Relaxed structures from a DFT study of an adatom of S on the Se face on free-standing monolayer WSSe (Janus 2H)

They can include metastable forms and reference structures, such as a clean host or a free molecule. Learned potentials proposed many of the starting structures, and made any amorphous part.

A slab (S82Se81W81, charge -2), relaxed in r2SCAN+rVV10:
244
Lattice="29.1016 0 0 -14.5508 25.2028 0 0 0 19" pbc="T T F"
S 14.074 23.612 6.754
Se 13.034 24.212 8.699
Se 14.543 21.469 8.94
Se -12.938 24.276 8.94
Se 25.871 1.823 9.007
Se -0.017 1.856 8.959
Se 3.225 1.854 8.969
Se 6.46 1.863 8.975
Se 9.698 1.865 8.977
Se 12.935 1.866 8.981
Se 16.172 1.866 8.987
Se 19.409 1.866 8.994
Se 22.643 1.862 9.006
Se -1.625 4.647 8.985
Se 1.604 4.657 8.97
Se 4.843 4.66 8.972
Se 8.08 4.664 8.976
Se 11.317 4.666 8.98
Se 14.553 4.666 8.985
Se 17.789 4.664 8.99
Se 21.023 4.661 8.994
Se 24.257 4.652 8.991
Se -3.235 7.457 8.983
Se -0.006 7.461 8.973
Se 3.227 7.461 8.97
Se 6.463 7.465 8.972
Se 9.699 7.466 8.976
Se 12.935 7.467 8.981
Se 16.17 7.466 8.985
Se 19.404 7.464 8.987
Se 22.637 7.459 8.987
Se -4.85 10.263 8.978
Se -1.619 10.264 8.974
Se 1.614 10.265 8.97
Se 4.848 10.266 8.97
Se 8.083 10.268 8.972
Se 11.317 10.27 8.976
Se 14.552 10.269 8.98
Se 17.786 10.267 8.981
Se 21.019 10.264 8.981
Se -6.466 13.066 8.974
Se -3.233 13.065 8.971
Se -0.001 13.067 8.969
Se 3.233 13.069 8.968
Se 6.467 13.071 8.97
Se 9.701 13.073 8.972
Se 12.935 13.074 8.975
Se 16.168 13.071 8.977
Se 19.402 13.068 8.976
Se -8.083 15.868 8.97
Se -4.849 15.867 8.969
Se -1.616 15.868 8.969
Se 1.618 15.87 8.969
Se 4.851 15.872 8.97
Se 8.086 15.877 8.972
Se 11.319 15.879 8.972
Se 14.551 15.876 8.975
Se 17.783 15.872 8.972
Se -9.701 18.671 8.966
Se -6.465 18.668 8.967
Se -3.231 18.668 8.969
Se 0.002 18.67 8.971
Se 3.236 18.673 8.974
Se 6.469 18.677 8.973
Se 9.703 18.684 8.97
Se 12.941 18.683 8.969
Se 16.166 18.676 8.966
Se -11.324 21.473 8.954
Se -8.086 21.468 8.966
Se -4.85 21.469 8.97
Se -1.614 21.47 8.974
Se 1.622 21.471 8.978
Se 4.858 21.475 8.983
Se 8.097 21.487 8.984
Se 11.318 21.489 8.959
Se -9.708 24.266 8.966
Se -6.471 24.268 8.972
Se -3.233 24.269 8.976
Se 0.004 24.27 8.981
Se 3.242 24.271 8.987
Se 6.483 24.272 8.991
Se 9.74 24.289 9.007
W 16.157 22.408 10.644
W 12.943 22.479 10.623
W 14.489 25.157 10.623
W 22.635 -0.001 10.702
W 1.615 2.789 10.662
W 4.841 2.796 10.67
W 8.079 2.797 10.672
W 11.315 2.798 10.676
W 14.55 2.798 10.681
W 17.786 2.798 10.688
W 21.019 2.8 10.696
W 24.252 2.801 10.702
W 27.474 2.787 10.684
W -3.231 5.597 10.685
W -0.006 5.599 10.673
W 3.225 5.595 10.667
W 6.46 5.599 10.669
W 9.696 5.599 10.673
W 12.932 5.6 10.679
W 16.168 5.6 10.684
W 19.404 5.601 10.688
W 22.64 5.598 10.689
W -4.848 8.401 10.68
W -1.617 8.401 10.674
W 1.612 8.4 10.666
W 4.845 8.4 10.667
W 8.079 8.401 10.67
W 11.315 8.402 10.674
W 14.55 8.403 10.679
W 17.786 8.402 10.681
W 21.021 8.401 10.682
W -6.465 11.202 10.675
W -3.232 11.202 10.671
W -0.001 11.202 10.667
W 3.231 11.202 10.666
W 6.464 11.203 10.667
W 9.698 11.205 10.67
W 12.933 11.206 10.673
W 16.168 11.205 10.676
W 19.403 11.203 10.676
W -8.081 14.003 10.67
W -4.848 14.002 10.668
W -1.616 14.002 10.667
W 1.616 14.002 10.666
W 4.848 14.003 10.666
W 8.082 14.007 10.667
W 11.317 14.008 10.67
W 14.551 14.007 10.672
W 17.787 14.005 10.672
W -9.697 16.804 10.667
W -6.464 16.801 10.666
W -3.232 16.801 10.666
W 0 16.801 10.667
W 3.233 16.802 10.667
W 6.466 16.806 10.669
W 9.701 16.812 10.667
W 12.934 16.812 10.67
W 16.172 16.81 10.67
W -11.317 19.606 10.661
W -8.081 19.6 10.663
W -4.848 19.6 10.666
W -1.616 19.6 10.668
W 1.617 19.601 10.671
W 4.85 19.602 10.674
W 8.083 19.608 10.672
W 11.326 19.61 10.662
W 14.557 19.6 10.673
W -9.703 22.4 10.661
W -6.468 22.399 10.666
W -3.233 22.399 10.67
W 0 22.4 10.675
W 3.235 22.401 10.68
W 6.471 22.402 10.685
W 9.707 22.419 10.684
W -11.312 25.199 10.673
W -8.089 25.195 10.67
W -4.853 25.199 10.672
W -1.617 25.2 10.676
W 1.618 25.2 10.682
W 4.855 25.199 10.689
W 11.356 25.181 10.749
S -0.002 1.832 12.178
S 3.224 1.862 12.198
S 6.46 1.861 12.198
S 9.695 1.863 12.202
S 12.93 1.863 12.207
S 16.165 1.863 12.213
S 19.4 1.863 12.22
S 22.634 1.867 12.228
S 25.871 1.866 12.234
S -1.611 4.66 12.209
S 1.609 4.656 12.195
S 4.842 4.664 12.197
S 8.076 4.665 12.2
S 11.312 4.666 12.205
S 14.548 4.667 12.21
S 17.784 4.667 12.215
S 21.02 4.67 12.22
S 24.257 4.672 12.224
S -3.229 7.47 12.209
S 0 7.467 12.201
S 3.228 7.464 12.194
S 6.461 7.467 12.197
S 9.695 7.468 12.201
S 12.93 7.47 12.206
S 16.167 7.47 12.21
S 19.403 7.471 12.213
S 22.638 7.47 12.213
S -4.847 10.271 12.205
S -1.615 10.27 12.2
S 1.616 10.268 12.196
S 4.847 10.268 12.195
S 8.08 10.27 12.198
S 11.314 10.272 12.201
S 14.549 10.273 12.205
S 17.785 10.273 12.207
S 21.021 10.272 12.207
S -6.464 13.071 12.201
S -3.231 13.07 12.199
S 0.001 13.069 12.196
S 3.232 13.069 12.195
S 6.465 13.071 12.195
S 9.698 13.074 12.197
S 12.933 13.075 12.2
S 16.169 13.075 12.202
S 19.404 13.073 12.202
S -8.081 15.872 12.197
S -4.848 15.869 12.196
S -1.616 15.868 12.196
S 1.616 15.868 12.196
S 4.85 15.869 12.196
S 8.085 15.874 12.198
S 11.316 15.877 12.197
S 14.552 15.878 12.198
S 17.788 15.875 12.199
S -9.699 18.674 12.193
S -6.465 18.668 12.195
S -3.233 18.666 12.196
S -0.001 18.666 12.199
S 3.233 18.666 12.2
S 6.468 18.669 12.201
S 9.707 18.681 12.195
S 12.934 18.679 12.198
S 16.177 18.677 12.201
S -11.329 21.476 12.184
S -8.087 21.465 12.193
S -4.852 21.465 12.197
S -1.618 21.465 12.201
S 1.616 21.464 12.205
S 4.851 21.464 12.209
S 8.093 21.468 12.209
S 11.347 21.489 12.179
S 14.536 21.495 12.169
S -12.964 24.269 12.169
S -9.703 24.257 12.2
S -6.471 24.263 12.199
S -3.237 24.264 12.202
S -0.002 24.265 12.207
S 3.233 24.265 12.213
S 6.465 24.262 12.224
S 9.703 24.267 12.234
S 12.958 24.255 12.246
